Relaxed structures from a DFT study of these cases:
- butylsilane adsorbed on amorphous Si3N4 with 4.3 NH2 and 4.3 NH per nm²
- the reaction N-H* + SiH3(nBu) → N-SiH2(nBu)* + H2 (SiH3(nBu) = butylsilane) on amorphous Si3N4 with 4.3 NH2 and 4.3 NH per nm²

They can include metastable forms and reference structures, such as a clean host or a free molecule. Learned potentials proposed many of the starting structures, and made any amorphous part.

A slab (C4H40N46Si32), relaxed in r2SCAN+rVV10 with the first 39 atoms held:
122
Lattice="10.7284 0 0 0.5929 10.8538 0 0 0 32.5" pbc="T T F"
H 2.188 4.547 6
H 5.754 2.33 6.18
H 10.494 4.26 6.169
H 3.997 7.335 6.398
H 6.981 8.052 6.418
H 3.483 2.948 6.589
H 6.258 10.457 6.727
H 5.228 4.858 6.786
Si 1.007 4.578 6.898
H 1.956 8.568 7.009
H 10.335 1.802 7.178
N 3.734 6.919 7.282
Si 5.192 1.868 7.478
N 3.711 2.662 7.536
N 8.811 6.255 7.483
H 2.967 10.382 7.474
N 5.474 0.144 7.553
H 8.732 0.884 7.606
H 11.187 8.916 7.608
N 0.959 6.191 7.706
Si 7.428 7.49 7.714
N 8.138 0.096 7.828
Si 4.791 5.75 7.882
Si 2.231 7.385 7.867
N 10.335 8.554 8.019
N 1.193 3.546 8.276
Si 10.277 6.88 8.401
N 3.258 10.443 8.433
Si 10.619 2.415 8.501
N 6.178 6.616 8.522
Si 6.696 0.455 8.708
N 6.376 2.136 8.84
Si 2.89 3.427 8.774
Si 9.291 9.658 8.783
Si 8.696 4.95 8.914
N 7.897 8.588 8.904
N 9.094 3.269 8.985
N 3.942 4.813 9.137
N 2.371 7.853 9.543
Si 2.263 0.795 9.616
N 0.541 1.138 9.561
Si 3.486 9.26 9.628
Si 7.495 3.03 9.839
N 9.801 5.963 9.786
N 7.275 4.741 9.892
N 3.076 2.263 10
N 4.98 8.626 9.998
Si 6.639 8.918 10.039
Si 6.424 6.2 10.215
N 7.102 10.531 10.343
N 9.645 10.525 10.313
Si 3.92 5.095 10.823
N 3.428 10.559 10.806
Si 10.526 0.269 10.896
Si 1.966 7.068 11.103
N 7.033 7.591 11.102
N 5.011 6.284 11.24
N 2.296 5.345 11.275
Si 10.036 5.742 11.447
N 7.786 2.46 11.459
Si 8.425 10.34 11.507
Si 3.655 2.451 11.624
N 4.64 3.791 11.596
Si 4.705 7.943 11.616
N 0.966 9.682 11.606
N 10.525 4.109 11.817
N 11.111 7.052 11.761
N 3.036 7.995 12.141
N 4.741 1.269 12.241
N 10.483 1.357 12.269
Si 9.432 2.773 12.272
Si 4.38 10.706 12.26
Si 1.458 4.26 12.389
Si 10.639 8.577 12.416
N 8.964 8.865 12.365
Si 6.449 1.775 12.545
H 5.077 4.029 12.48
N 8.729 6.025 12.514
Si 7.924 7.512 12.543
N 2.228 2.704 12.59
N 5.259 9.277 12.59
Si 2.145 9.368 12.834
N 7.384 0.387 12.896
Si 1.27 1.402 13.228
H 8.578 5.321 13.229
N 2.942 10.834 13.31
H 5.8 9.125 13.436
H 7.859 10.674 13.723
N 6.189 2.845 13.851
N 9.005 3.202 13.904
N 0.859 8.815 13.873
N 1.534 4.983 13.962
H 4.504 5.708 14.007
H 1.063 5.875 14.048
N 7.057 7.662 14.039
H 6.892 3.471 14.21
H 6.437 6.899 14.286
H 8.546 2.453 14.412
H 5.369 2.751 14.428
H 9.851 3.421 14.422
H 0.969 8.14 14.615
H 1.266 4.367 14.72
N 0.791 1.83 14.837
H 7.65 7.855 14.836
H 4.079 8.424 15.058
H 10.746 1.275 15.185
H 1.555 1.735 15.497
Si 4.296 5.443 15.451
H 3.515 0.092 15.716
H 3.751 4.078 15.665
H 2.308 6.822 15.876
H 5.663 5.445 16.068
C 3.983 8.181 16.123
C 3.322 6.809 16.286
H 2.244 9.423 16.372
H 5.008 8.141 16.512
C 3.235 9.31 16.827
C 3.982 10.635 16.757
H 4.972 10.553 17.212
H 2.852 0.572 17.286
H 3.222 6.569 17.351
H 3.069 9.03 17.874

A slab (C4H40N46Si32), relaxed in r2SCAN+rVV10 with the first 39 atoms held:
122
Lattice="10.7284 0 0 0.5929 10.8538 0 0 0 32.5" pbc="T T F"
H 2.188 4.547 6
H 5.754 2.33 6.18
H 10.494 4.26 6.169
H 3.997 7.335 6.398
H 6.981 8.052 6.418
H 3.483 2.948 6.589
H 6.258 10.457 6.727
H 5.228 4.858 6.786
Si 1.007 4.578 6.898
H 1.956 8.568 7.009
H 10.335 1.802 7.178
N 3.734 6.919 7.282
Si 5.192 1.868 7.478
N 3.711 2.662 7.536
N 8.811 6.255 7.483
H 2.967 10.382 7.474
N 5.474 0.144 7.553
H 8.732 0.884 7.606
H 11.187 8.916 7.608
N 0.959 6.191 7.706
Si 7.428 7.49 7.714
N 8.138 0.096 7.828
Si 4.791 5.75 7.882
Si 2.231 7.385 7.867
N 10.335 8.554 8.019
N 1.193 3.546 8.276
Si 10.277 6.88 8.401
N 3.258 10.443 8.433
Si 10.619 2.415 8.501
N 6.178 6.616 8.522
Si 6.696 0.455 8.708
N 6.376 2.136 8.84
Si 2.89 3.427 8.774
Si 9.291 9.658 8.783
Si 8.696 4.95 8.914
N 7.897 8.588 8.904
N 9.094 3.269 8.985
N 3.942 4.813 9.137
N 2.371 7.853 9.543
Si 2.263 0.795 9.616
N 0.541 1.139 9.561
Si 3.486 9.26 9.628
Si 7.495 3.03 9.839
N 9.801 5.963 9.786
N 7.275 4.742 9.893
N 3.076 2.263 10.001
N 4.98 8.626 9.997
Si 6.638 8.918 10.039
Si 6.423 6.2 10.215
N 7.102 10.532 10.343
N 9.646 10.526 10.313
Si 3.921 5.095 10.823
N 3.429 10.559 10.806
Si 10.527 0.269 10.896
Si 1.967 7.068 11.103
N 7.031 7.592 11.103
N 5.011 6.284 11.24
N 2.297 5.345 11.277
Si 10.037 5.742 11.446
N 7.785 2.46 11.46
Si 8.426 10.341 11.507
Si 3.656 2.451 11.625
N 4.641 3.791 11.596
Si 4.706 7.943 11.616
N 0.966 9.682 11.605
N 10.525 4.109 11.815
N 11.112 7.051 11.761
N 3.037 7.995 12.141
N 4.74 1.268 12.242
N 10.484 1.356 12.27
Si 9.432 2.772 12.272
Si 4.38 10.706 12.261
Si 1.457 4.26 12.39
Si 10.639 8.577 12.416
N 8.965 8.865 12.362
Si 6.449 1.774 12.546
H 5.078 4.028 12.481
N 8.731 6.026 12.515
Si 7.925 7.513 12.542
N 2.229 2.705 12.592
N 5.259 9.277 12.591
Si 2.145 9.368 12.833
N 7.383 0.387 12.897
Si 1.271 1.402 13.229
H 8.575 5.32 13.227
N 2.942 10.834 13.311
H 5.808 9.127 13.431
H 7.857 10.672 13.723
N 6.189 2.845 13.851
N 9.006 3.203 13.903
N 0.859 8.816 13.872
N 1.525 4.983 13.963
H 4.495 5.701 13.996
N 7.06 7.667 14.039
H 1.041 5.867 14.05
H 6.892 3.47 14.211
H 6.437 6.909 14.29
H 8.551 2.454 14.414
H 5.369 2.751 14.428
H 9.851 3.428 14.42
H 0.971 8.139 14.612
H 1.263 4.361 14.719
N 0.793 1.831 14.838
H 7.657 7.862 14.833
H 4.092 8.413 15.038
H 10.751 1.274 15.19
Si 4.283 5.436 15.439
H 1.56 1.741 15.497
H 3.575 0.089 15.701
H 3.731 4.073 15.651
H 2.305 6.834 15.868
H 5.649 5.428 16.059
C 3.999 8.174 16.105
C 3.321 6.811 16.274
H 2.285 9.45 16.359
H 5.026 8.12 16.487
C 4.049 10.626 16.741
C 3.274 9.316 16.812
H 5.044 10.516 17.181
H 2.945 0.571 17.284
H 3.222 6.575 17.34
H 3.106 9.039 17.859

A slab (C4H40N46Si32), relaxed in r2SCAN+rVV10 with the first 39 atoms held:
122
Lattice="10.7284 0 0 0.5929 10.8538 0 0 0 32.5" pbc="T T F"
H 2.188 4.547 6
H 5.754 2.33 6.18
H 10.494 4.26 6.169
H 3.997 7.335 6.398
H 6.981 8.052 6.418
H 3.483 2.948 6.589
H 6.258 10.457 6.727
H 5.228 4.858 6.786
Si 1.007 4.578 6.898
H 1.956 8.568 7.009
H 10.335 1.802 7.178
N 3.734 6.919 7.282
Si 5.192 1.868 7.478
N 3.711 2.662 7.536
N 8.811 6.255 7.483
H 2.967 10.382 7.474
N 5.474 0.144 7.553
H 8.732 0.884 7.606
H 11.187 8.916 7.608
N 0.959 6.191 7.706
Si 7.428 7.49 7.714
N 8.138 0.096 7.828
Si 4.791 5.75 7.882
Si 2.231 7.385 7.867
N 10.335 8.554 8.019
N 1.193 3.546 8.276
Si 10.277 6.88 8.401
N 3.258 10.443 8.433
Si 10.619 2.415 8.501
N 6.178 6.616 8.522
Si 6.696 0.455 8.708
N 6.376 2.136 8.84
Si 2.89 3.427 8.774
Si 9.291 9.658 8.783
Si 8.696 4.95 8.914
N 7.897 8.588 8.904
N 9.094 3.269 8.985
N 3.942 4.813 9.137
N 2.371 7.853 9.543
Si 2.256 0.797 9.611
N 0.536 1.143 9.566
Si 3.474 9.261 9.638
Si 7.491 3.033 9.844
N 9.794 5.973 9.788
N 7.277 4.75 9.9
N 3.073 2.263 9.997
N 4.976 8.641 9.99
Si 6.624 8.931 10.009
Si 6.407 6.204 10.218
N 7.102 10.533 10.339
N 9.65 10.524 10.301
Si 3.92 5.08 10.823
N 3.398 10.564 10.808
Si 10.525 0.265 10.899
Si 2.004 7.072 11.115
N 6.939 7.641 11.148
N 4.996 6.274 11.224
N 2.305 5.341 11.286
Si 10.05 5.75 11.447
N 7.771 2.461 11.467
Si 8.434 10.298 11.485
Si 3.644 2.44 11.623
N 4.644 3.775 11.603
Si 4.787 7.947 11.632
N 0.96 9.675 11.611
N 10.523 4.107 11.799
N 0.414 7.04 11.762
N 3.081 8.022 12.142
N 4.72 1.245 12.227
N 10.457 1.352 12.277
Si 9.422 2.782 12.267
N 8.968 8.821 12.302
Si 4.328 10.701 12.272
Si 1.452 4.257 12.391
Si 10.641 8.555 12.407
Si 6.427 1.74 12.532
H 5.033 4.046 12.5
N 8.754 6.04 12.527
N 2.215 2.694 12.586
Si 7.899 7.494 12.566
N 5.226 9.289 12.691
Si 2.135 9.356 12.846
H 6.189 9.58 12.835
N 7.271 0.279 12.857
H 8.508 5.267 13.139
Si 1.248 1.402 13.235
N 2.908 10.833 13.321
H 8.16 10.835 13.773
N 6.218 2.733 13.904
N 8.992 3.254 13.882
N 0.845 8.798 13.872
N 1.51 4.964 13.966
H 4.519 5.566 13.992
N 7.008 7.455 14.015
H 6.798 3.525 14.13
H 1.031 5.848 14.072
H 6.252 8.069 14.267
H 8.459 2.584 14.423
H 5.343 2.711 14.403
H 9.829 3.475 14.412
H 0.943 8.13 14.622
H 1.275 4.336 14.725
N 0.772 1.842 14.839
H 7.331 6.896 14.787
H 4.198 8.403 15.028
H 10.714 1.31 15.192
Si 4.344 5.388 15.449
H 1.532 1.743 15.503
H 3.653 0.067 15.672
H 3.739 4.058 15.735
H 2.396 6.826 15.81
H 5.712 5.352 16.058
C 4.081 8.161 16.092
C 3.399 6.799 16.246
H 2.35 9.421 16.3
H 5.096 8.111 16.507
C 4.091 10.62 16.711
C 3.331 9.302 16.775
H 2.956 0.566 17.221
H 5.07 10.532 17.19
H 3.267 6.569 17.31
H 3.141 9.03 17.82

A slab (C4H40N46Si32), relaxed in r2SCAN+rVV10 with the first 39 atoms held:
122
Lattice="10.7284 0 0 0.5929 10.8538 0 0 0 32.5" pbc="T T F"
H 2.188 4.547 6
H 5.754 2.33 6.18
H 10.494 4.26 6.169
H 3.997 7.335 6.398
H 6.981 8.052 6.418
H 3.483 2.948 6.589
H 6.258 10.457 6.727
H 5.228 4.858 6.786
Si 1.007 4.578 6.898
H 1.956 8.568 7.009
H 10.335 1.802 7.178
N 3.734 6.919 7.282
Si 5.192 1.868 7.478
N 3.711 2.662 7.536
N 8.811 6.255 7.483
H 2.967 10.382 7.474
N 5.474 0.144 7.553
H 8.732 0.884 7.606
H 11.187 8.916 7.608
N 0.959 6.191 7.706
Si 7.428 7.49 7.714
N 8.138 0.096 7.828
Si 4.791 5.75 7.882
Si 2.231 7.385 7.867
N 10.335 8.554 8.019
N 1.193 3.546 8.276
Si 10.277 6.88 8.401
N 3.258 10.443 8.433
Si 10.619 2.415 8.501
N 6.178 6.616 8.522
Si 6.696 0.455 8.708
N 6.376 2.136 8.84
Si 2.89 3.427 8.774
Si 9.291 9.658 8.783
Si 8.696 4.95 8.914
N 7.897 8.588 8.904
N 9.094 3.269 8.985
N 3.942 4.813 9.137
N 2.371 7.853 9.543
Si 2.262 0.795 9.616
N 0.539 1.138 9.562
Si 3.485 9.261 9.629
Si 7.496 3.029 9.837
N 9.802 5.961 9.787
N 7.275 4.741 9.893
N 3.077 2.262 9.998
N 4.979 8.628 9.999
Si 6.638 8.917 10.039
Si 6.424 6.2 10.215
N 7.103 10.53 10.344
N 9.646 10.52 10.314
Si 3.92 5.097 10.823
N 3.425 10.56 10.807
Si 10.526 0.266 10.898
Si 1.964 7.07 11.103
N 7.036 7.589 11.097
N 5.011 6.286 11.243
N 2.296 5.347 11.276
Si 10.037 5.743 11.448
N 7.788 2.456 11.456
Si 8.426 10.336 11.509
Si 3.656 2.45 11.622
N 4.638 3.792 11.595
Si 4.7 7.945 11.616
N 0.965 9.68 11.611
N 10.523 4.108 11.818
N 11.11 7.053 11.76
N 3.034 7.996 12.141
N 4.74 1.268 12.238
N 10.483 1.354 12.271
Si 9.432 2.77 12.271
Si 4.376 10.706 12.263
Si 1.458 4.259 12.387
Si 10.638 8.574 12.424
N 8.961 8.861 12.369
Si 6.449 1.77 12.54
H 5.085 4.026 12.476
N 8.733 6.027 12.518
Si 7.919 7.509 12.541
N 2.226 2.702 12.582
N 5.261 9.278 12.588
Si 2.144 9.368 12.84
N 7.386 0.385 12.897
Si 1.272 1.402 13.226
H 8.569 5.316 13.222
N 2.942 10.834 13.316
H 5.771 9.127 13.452
H 7.847 10.665 13.717
N 6.197 2.85 13.838
N 9.002 3.195 13.906
N 0.86 8.812 13.877
N 1.545 4.98 13.959
H 1.149 5.908 14.042
N 7.025 7.638 14.026
H 4.359 5.833 14.089
H 6.921 3.454 14.194
H 6.325 6.921 14.187
H 8.564 2.429 14.408
H 5.378 2.772 14.418
H 9.851 3.416 14.419
H 0.971 8.149 14.631
H 1.231 4.39 14.719
N 0.794 1.85 14.831
H 7.613 7.687 14.849
H 10.773 1.276 15.199
H 3.759 3.868 15.428
H 1.569 1.795 15.483
Si 4.132 5.307 15.457
H 6.567 5.067 15.85
H 3.079 6.086 16.158
C 5.733 5.47 16.441
H 5.943 6.539 16.567
H 5.41 3.727 17.668
C 5.695 4.777 17.804
H 7.792 4.334 17.972
H 7.685 6.829 18.021
H 4.906 5.226 18.421
C 7.018 4.83 18.569
C 7.469 6.243 18.916
H 6.919 4.246 19.489
H 8.374 6.232 19.525
H 6.695 6.773 19.478

A slab (C4H40N46Si32), relaxed in r2SCAN+rVV10 with the first 39 atoms held:
122
Lattice="10.7284 0 0 0.5929 10.8538 0 0 0 32.5" pbc="T T F"
H 2.188 4.547 6
H 5.754 2.33 6.18
H 10.494 4.26 6.169
H 3.997 7.335 6.398
H 6.981 8.052 6.418
H 3.483 2.948 6.589
H 6.258 10.457 6.727
H 5.228 4.858 6.786
Si 1.007 4.578 6.898
H 1.956 8.568 7.009
H 10.335 1.802 7.178
N 3.734 6.919 7.282
Si 5.192 1.868 7.478
N 3.711 2.662 7.536
N 8.811 6.255 7.483
H 2.967 10.382 7.474
N 5.474 0.144 7.553
H 8.732 0.884 7.606
H 11.187 8.916 7.608
N 0.959 6.191 7.706
Si 7.428 7.49 7.714
N 8.138 0.096 7.828
Si 4.791 5.75 7.882
Si 2.231 7.385 7.867
N 10.335 8.554 8.019
N 1.193 3.546 8.276
Si 10.277 6.88 8.401
N 3.258 10.443 8.433
Si 10.619 2.415 8.501
N 6.178 6.616 8.522
Si 6.696 0.455 8.708
N 6.376 2.136 8.84
Si 2.89 3.427 8.774
Si 9.291 9.658 8.783
Si 8.696 4.95 8.914
N 7.897 8.588 8.904
N 9.094 3.269 8.985
N 3.942 4.813 9.137
N 2.371 7.853 9.543
Si 2.262 0.795 9.616
N 0.539 1.137 9.561
Si 3.485 9.261 9.629
Si 7.496 3.029 9.837
N 9.802 5.961 9.787
N 7.275 4.741 9.893
N 3.077 2.262 9.998
N 4.979 8.627 10
Si 6.638 8.917 10.039
Si 6.423 6.2 10.215
N 7.102 10.53 10.344
N 9.646 10.52 10.315
Si 3.92 5.097 10.823
N 3.425 10.559 10.807
Si 10.526 0.266 10.898
Si 1.964 7.071 11.102
N 7.035 7.59 11.098
N 5.011 6.286 11.244
N 2.296 5.348 11.275
Si 10.037 5.743 11.449
N 7.788 2.456 11.456
Si 8.426 10.335 11.509
Si 3.655 2.45 11.621
N 4.638 3.792 11.595
Si 4.7 7.945 11.616
N 0.964 9.681 11.612
N 10.524 4.109 11.822
N 11.11 7.054 11.759
N 3.033 7.997 12.14
N 4.74 1.268 12.239
N 10.483 1.354 12.271
Si 9.432 2.77 12.272
Si 4.376 10.706 12.263
Si 1.459 4.26 12.387
Si 10.637 8.575 12.423
N 8.961 8.86 12.37
Si 6.449 1.769 12.538
H 5.084 4.026 12.476
N 8.734 6.028 12.521
Si 7.917 7.509 12.543
N 2.225 2.702 12.581
N 5.259 9.278 12.589
Si 2.144 9.369 12.84
N 7.384 0.384 12.896
Si 1.273 1.403 13.227
H 8.567 5.315 13.222
N 2.941 10.835 13.316
H 5.775 9.128 13.45
H 7.85 10.665 13.718
N 6.199 2.85 13.836
N 9.001 3.192 13.907
N 0.86 8.813 13.877
N 1.556 4.986 13.957
H 1.19 5.926 14.032
N 7.027 7.64 14.029
H 4.353 5.864 14.137
H 6.923 3.455 14.189
H 6.327 6.926 14.2
H 8.56 2.425 14.405
H 5.38 2.772 14.417
H 9.852 3.402 14.421
H 0.97 8.15 14.631
H 1.219 4.411 14.719
N 0.794 1.857 14.83
H 7.618 7.702 14.848
H 10.788 1.271 15.21
H 3.784 3.828 15.382
H 1.573 1.828 15.479
Si 4.143 5.268 15.479
H 6.581 5.022 15.863
H 3.082 5.989 16.228
C 5.745 5.396 16.468
H 5.96 6.457 16.648
H 5.492 3.587 17.622
C 5.705 4.648 17.801
H 7.827 4.386 17.991
H 4.873 5.021 18.411
C 6.999 4.766 18.6
H 7.213 5.825 18.777
H 6.76 2.955 19.771
C 6.946 4.021 19.926
H 7.88 4.117 20.481
H 6.142 4.406 20.558

A slab (C4H40N46Si32), relaxed in r2SCAN+rVV10 with the first 39 atoms held:
122
Lattice="10.7284 0 0 0.5929 10.8538 0 0 0 32.5" pbc="T T F"
H 2.188 4.547 6
H 5.754 2.33 6.18
H 10.494 4.26 6.169
H 3.997 7.335 6.398
H 6.981 8.052 6.418
H 3.483 2.948 6.589
H 6.258 10.457 6.727
H 5.228 4.858 6.786
Si 1.007 4.578 6.898
H 1.956 8.568 7.009
H 10.335 1.802 7.178
N 3.734 6.919 7.282
Si 5.192 1.868 7.478
N 3.711 2.662 7.536
N 8.811 6.255 7.483
H 2.967 10.382 7.474
N 5.474 0.144 7.553
H 8.732 0.884 7.606
H 11.187 8.916 7.608
N 0.959 6.191 7.706
Si 7.428 7.49 7.714
N 8.138 0.096 7.828
Si 4.791 5.75 7.882
Si 2.231 7.385 7.867
N 10.335 8.554 8.019
N 1.193 3.546 8.276
Si 10.277 6.88 8.401
N 3.258 10.443 8.433
Si 10.619 2.415 8.501
N 6.178 6.616 8.522
Si 6.696 0.455 8.708
N 6.376 2.136 8.84
Si 2.89 3.427 8.774
Si 9.291 9.658 8.783
Si 8.696 4.95 8.914
N 7.897 8.588 8.904
N 9.094 3.269 8.985
N 3.942 4.813 9.137
N 2.371 7.853 9.543
Si 2.262 0.795 9.616
N 0.54 1.138 9.56
Si 3.486 9.26 9.628
Si 7.495 3.029 9.838
N 9.801 5.963 9.786
N 7.274 4.741 9.892
N 3.074 2.263 9.999
N 4.98 8.623 9.992
Si 6.638 8.919 10.038
Si 6.424 6.199 10.216
N 7.102 10.531 10.343
N 9.645 10.524 10.313
Si 3.917 5.096 10.823
N 3.427 10.558 10.809
Si 10.525 0.269 10.895
Si 1.966 7.067 11.102
N 7.031 7.592 11.102
N 5.012 6.281 11.248
N 2.292 5.344 11.27
Si 10.04 5.74 11.445
N 7.785 2.458 11.458
Si 8.425 10.342 11.508
Si 3.652 2.449 11.624
N 4.631 3.793 11.599
Si 4.708 7.943 11.611
N 0.968 9.683 11.606
N 10.526 4.107 11.811
N 11.112 7.052 11.76
N 3.04 7.994 12.14
N 4.741 1.27 12.237
N 10.479 1.355 12.268
Si 9.431 2.774 12.27
Si 4.381 10.707 12.263
Si 1.457 4.258 12.392
Si 10.641 8.577 12.416
N 8.966 8.865 12.362
Si 6.447 1.776 12.545
H 5.082 4.023 12.478
N 8.729 6.021 12.508
Si 7.93 7.511 12.538
N 2.223 2.697 12.589
N 5.26 9.278 12.584
Si 2.149 9.367 12.831
N 7.38 0.387 12.898
Si 1.265 1.398 13.229
H 8.585 5.322 13.228
N 2.945 10.832 13.318
H 5.845 9.146 13.401
H 7.85 10.675 13.726
N 6.188 2.86 13.841
N 9.003 3.21 13.9
N 0.864 8.813 13.873
N 1.545 4.973 13.955
N 7.07 7.67 14.034
H 1.127 5.885 14.071
H 6.894 3.488 14.19
H 6.416 6.943 14.295
H 8.549 2.463 14.413
H 5.363 2.783 14.413
H 9.85 3.437 14.414
H 4.41 5.779 14.569
H 0.975 8.13 14.609
H 1.33 4.368 14.737
N 0.768 1.819 14.832
H 7.659 7.876 14.83
H 4.449 8.296 14.919
H 4.89 0.06 15.127
H 10.708 1.277 15.165
H 1.517 1.727 15.51
C 4.356 5.686 15.658
H 2.586 6.891 15.817
H 3.865 4.735 15.863
C 4.297 8.184 15.997
H 2.654 9.605 15.954
H 5.373 5.638 16.064
C 3.589 6.86 16.255
Si 4.099 0.074 16.384
H 5.304 8.127 16.434
H 3.369 1.37 16.456
C 3.575 9.43 16.519
H 3.457 6.718 17.333
H 5.074 0.068 17.51
H 3.29 9.3 17.569

A slab (H28N46Si31), relaxed in r2SCAN+rVV10 with the first 39 atoms held:
105
Lattice="10.7284 0 0 0.5929 10.8538 0 0 0 32.5" pbc="T T F"
H 2.188 4.547 6
H 5.754 2.33 6.18
H 10.494 4.26 6.169
H 3.997 7.335 6.398
H 6.981 8.052 6.418
H 3.483 2.948 6.589
H 6.258 10.457 6.727
H 5.228 4.858 6.786
Si 1.007 4.578 6.898
H 1.956 8.568 7.009
H 10.335 1.802 7.178
N 3.734 6.919 7.282
Si 5.192 1.868 7.478
N 3.711 2.662 7.536
N 8.811 6.255 7.483
H 2.967 10.382 7.474
N 5.474 0.144 7.553
H 8.732 0.884 7.606
H 11.187 8.916 7.608
N 0.959 6.191 7.706
Si 7.428 7.49 7.714
N 8.138 0.096 7.828
Si 4.791 5.75 7.882
Si 2.231 7.385 7.867
N 10.335 8.554 8.019
N 1.193 3.546 8.276
Si 10.277 6.88 8.401
N 3.258 10.443 8.433
Si 10.619 2.415 8.501
N 6.178 6.616 8.522
Si 6.696 0.455 8.708
N 6.376 2.136 8.84
Si 2.89 3.427 8.774
Si 9.291 9.658 8.783
Si 8.696 4.95 8.914
N 7.897 8.588 8.904
N 9.094 3.269 8.985
N 3.942 4.813 9.137
N 2.371 7.853 9.543
Si 2.261 0.795 9.615
N 0.538 1.137 9.561
Si 3.485 9.261 9.629
Si 7.496 3.029 9.837
N 9.803 5.961 9.787
N 7.274 4.74 9.891
N 3.077 2.261 9.997
N 4.979 8.626 9.999
Si 6.638 8.917 10.039
Si 6.424 6.199 10.215
N 7.101 10.53 10.344
N 9.644 10.519 10.316
Si 3.917 5.099 10.823
N 3.426 10.559 10.807
Si 10.524 0.267 10.897
Si 1.963 7.069 11.102
N 7.038 7.589 11.098
N 5.012 6.284 11.248
N 2.291 5.347 11.267
Si 10.04 5.742 11.449
N 7.788 2.46 11.458
Si 8.423 10.337 11.51
Si 3.653 2.449 11.621
N 4.632 3.793 11.596
Si 4.7 7.944 11.615
N 0.963 9.682 11.612
N 10.53 4.112 11.828
N 11.109 7.055 11.761
N 3.034 7.995 12.141
N 4.741 1.269 12.238
N 10.48 1.355 12.269
Si 9.435 2.774 12.273
Si 4.378 10.706 12.261
Si 1.467 4.262 12.396
Si 10.636 8.576 12.424
N 8.958 8.863 12.377
Si 6.449 1.776 12.54
H 5.078 4.026 12.476
N 8.728 6.021 12.512
Si 7.92 7.507 12.542
N 2.224 2.695 12.582
N 5.263 9.278 12.585
Si 2.144 9.367 12.838
N 7.384 0.39 12.897
Si 1.27 1.397 13.224
H 8.587 5.32 13.231
N 2.944 10.832 13.315
H 5.765 9.119 13.452
H 7.851 10.674 13.721
N 6.194 2.859 13.838
N 9.007 3.2 13.907
N 0.86 8.813 13.877
N 1.602 4.973 13.959
N 7.036 7.635 14.034
H 1.245 5.91 14.08
H 6.911 3.472 14.19
H 6.398 6.881 14.257
H 8.563 2.442 14.414
H 5.369 2.787 14.409
H 9.855 3.427 14.418
H 0.971 8.142 14.623
H 1.362 4.382 14.743
N 0.785 1.825 14.833
H 7.622 7.808 14.84
H 10.741 1.265 15.174
H 1.547 1.723 15.494

A slab (C4H38N46Si32), relaxed in r2SCAN+rVV10 with the first 39 atoms held:
120
Lattice="10.7284 0 0 0.5929 10.8538 0 0 0 32.5" pbc="T T F"
H 2.188 4.547 6
H 5.754 2.33 6.18
H 10.494 4.26 6.169
H 3.997 7.335 6.398
H 6.981 8.052 6.418
H 3.483 2.948 6.589
H 6.258 10.457 6.727
H 5.228 4.858 6.786
Si 1.007 4.578 6.898
H 1.956 8.568 7.009
H 10.335 1.802 7.178
N 3.734 6.919 7.282
Si 5.192 1.868 7.478
N 3.711 2.662 7.536
N 8.811 6.255 7.483
H 2.967 10.382 7.474
N 5.474 0.144 7.553
H 8.732 0.884 7.606
H 11.187 8.916 7.608
N 0.959 6.191 7.706
Si 7.428 7.49 7.714
N 8.138 0.096 7.828
Si 4.791 5.75 7.882
Si 2.231 7.385 7.867
N 10.335 8.554 8.019
N 1.193 3.546 8.276
Si 10.277 6.88 8.401
N 3.258 10.443 8.433
Si 10.619 2.415 8.501
N 6.178 6.616 8.522
Si 6.696 0.455 8.708
N 6.376 2.136 8.84
Si 2.89 3.427 8.774
Si 9.291 9.658 8.783
Si 8.696 4.95 8.914
N 7.897 8.588 8.904
N 9.094 3.269 8.985
N 3.942 4.813 9.137
N 2.371 7.853 9.543
Si 2.26 0.794 9.617
N 0.538 1.135 9.557
Si 3.486 9.26 9.627
Si 7.497 3.029 9.841
N 9.801 5.962 9.786
N 7.275 4.741 9.893
N 3.063 2.267 10.009
N 4.98 8.624 9.997
Si 6.639 8.916 10.039
Si 6.424 6.199 10.216
N 7.1 10.53 10.344
N 9.643 10.522 10.316
Si 3.92 5.096 10.821
N 3.429 10.557 10.804
Si 10.523 0.272 10.897
Si 1.965 7.065 11.1
N 7.036 7.589 11.099
N 5.012 6.283 11.248
N 2.294 5.34 11.263
Si 10.034 5.75 11.446
N 7.79 2.461 11.462
Si 8.422 10.337 11.511
Si 3.653 2.454 11.631
N 4.642 3.792 11.591
Si 4.701 7.944 11.613
N 0.963 9.684 11.606
N 10.526 4.122 11.832
N 11.11 7.056 11.758
N 3.033 7.992 12.141
N 4.741 1.271 12.242
N 10.492 1.365 12.264
Si 9.433 2.775 12.286
Si 4.38 10.707 12.258
Si 1.447 4.265 12.394
Si 10.636 8.58 12.419
N 8.957 8.862 12.374
Si 6.451 1.776 12.548
H 5.089 4.032 12.47
N 8.733 6.029 12.52
Si 7.916 7.508 12.546
N 2.239 2.722 12.625
N 5.26 9.277 12.586
Si 2.144 9.373 12.831
N 7.383 0.387 12.897
Si 1.27 1.404 13.246
H 8.579 5.315 13.226
N 2.946 10.836 13.305
H 5.771 9.123 13.45
H 7.86 10.677 13.727
N 6.202 2.844 13.854
N 9.014 3.223 13.911
N 0.861 8.819 13.872
N 1.467 5.002 13.965
H 0.978 5.891 13.973
N 7.017 7.63 14.028
H 6.899 3.492 14.183
H 6.334 6.903 14.212
H 4.123 5.061 14.347
H 8.566 2.478 14.433
H 5.352 2.818 14.392
H 9.873 3.441 14.413
H 0.972 8.153 14.623
N 0.738 1.776 14.837
H 7.591 7.744 14.854
H 3.608 7.814 14.851
Si 2.803 4.961 15.052
H 10.772 1.129 15.191
H 1.48 1.864 15.52
H 4.463 10.217 15.456
H 2.853 3.667 15.791
C 3.677 7.551 15.915
H 4.703 7.19 16.058
C 2.703 6.413 16.245
H 1.67 6.787 16.25
C 4.525 9.872 16.491
H 2.475 9.211 16.559
H 5.532 9.481 16.663
C 3.473 8.803 16.761
H 4.389 10.741 17.138
H 2.883 6.064 17.267
H 3.485 8.523 17.821
